Relaxed crystal structures

NaLi2AgSe2 (Ibam), relaxed in HSE06:
{"group": "Ibam", "cell": {"a": 6.195, "b": 12.698, "c": 6.638}, "sites": [["Na", "4a", 0, 0, 0.25], ["Li", "8g", 0, 0.2617, 0.25], ["Ag", "4d", 0.5, 0, 0], ["Se", "8j", 0.2368, 0.1485, 0]]}

Na3AgS2 (Ibam), relaxed in HSE06:
{"group": "Ibam", "cell": {"a": 6.415, "b": 12.61, "c": 6.925}, "sites": [["Na", "4a", 0, 0, 0.25], ["Na", "8g", 0, 0.2657, 0.25], ["Ag", "4d", 0.5, 0, 0], ["S", "8j", 0.2313, 0.1312, 0]]}

Li3AuSe2 (Ibam), relaxed in HSE06:
{"group": "Ibam", "cell": {"a": 6.065, "b": 11.72, "c": 6.599}, "sites": [["Li", "4a", 0, 0, 0.25], ["Li", "8g", 0, 0.2765, 0.25], ["Au", "4d", 0.5, 0, 0], ["Se", "8j", 0.2054, 0.1411, 0]]}

Li3AuTe2 (Ibam), relaxed in HSE06:
{"group": "Ibam", "cell": {"a": 6.64, "b": 12.426, "c": 7.131}, "sites": [["Li", "4a", 0, 0, 0.25], ["Li", "8g", 0, 0.2798, 0.25], ["Au", "4d", 0.5, 0, 0], ["Te", "8j", 0.2086, 0.1394, 0]]}

NaLi2AuS2 (Ibam), relaxed in HSE06:
{"group": "Ibam", "cell": {"a": 5.806, "b": 11.864, "c": 6.572}, "sites": [["Na", "4a", 0, 0, 0.25], ["Li", "8g", 0, 0.2655, 0.25], ["Au", "4d", 0.5, 0, 0], ["S", "8j", 0.2388, 0.15, 0]]}

Li3AgSe2 (Ibam), relaxed in HSE06:
{"group": "Ibam", "cell": {"a": 6.146, "b": 12.189, "c": 6.346}, "sites": [["Li", "4a", 0, 0, 0.25], ["Li", "8g", 0, 0.2672, 0.25], ["Ag", "4d", 0.5, 0, 0], ["Se", "8j", 0.2102, 0.14, 0]]}

Li3CuS2 (Ibam), relaxed in HSE06:
{"group": "Ibam", "cell": {"a": 5.69, "b": 11.262, "c": 6.019}, "sites": [["Li", "4a", 0, 0, 0.25], ["Li", "8g", 0, 0.2635, 0.25], ["Cu", "4d", 0.5, 0, 0], ["S", "8j", 0.2269, 0.1339, 0]]}
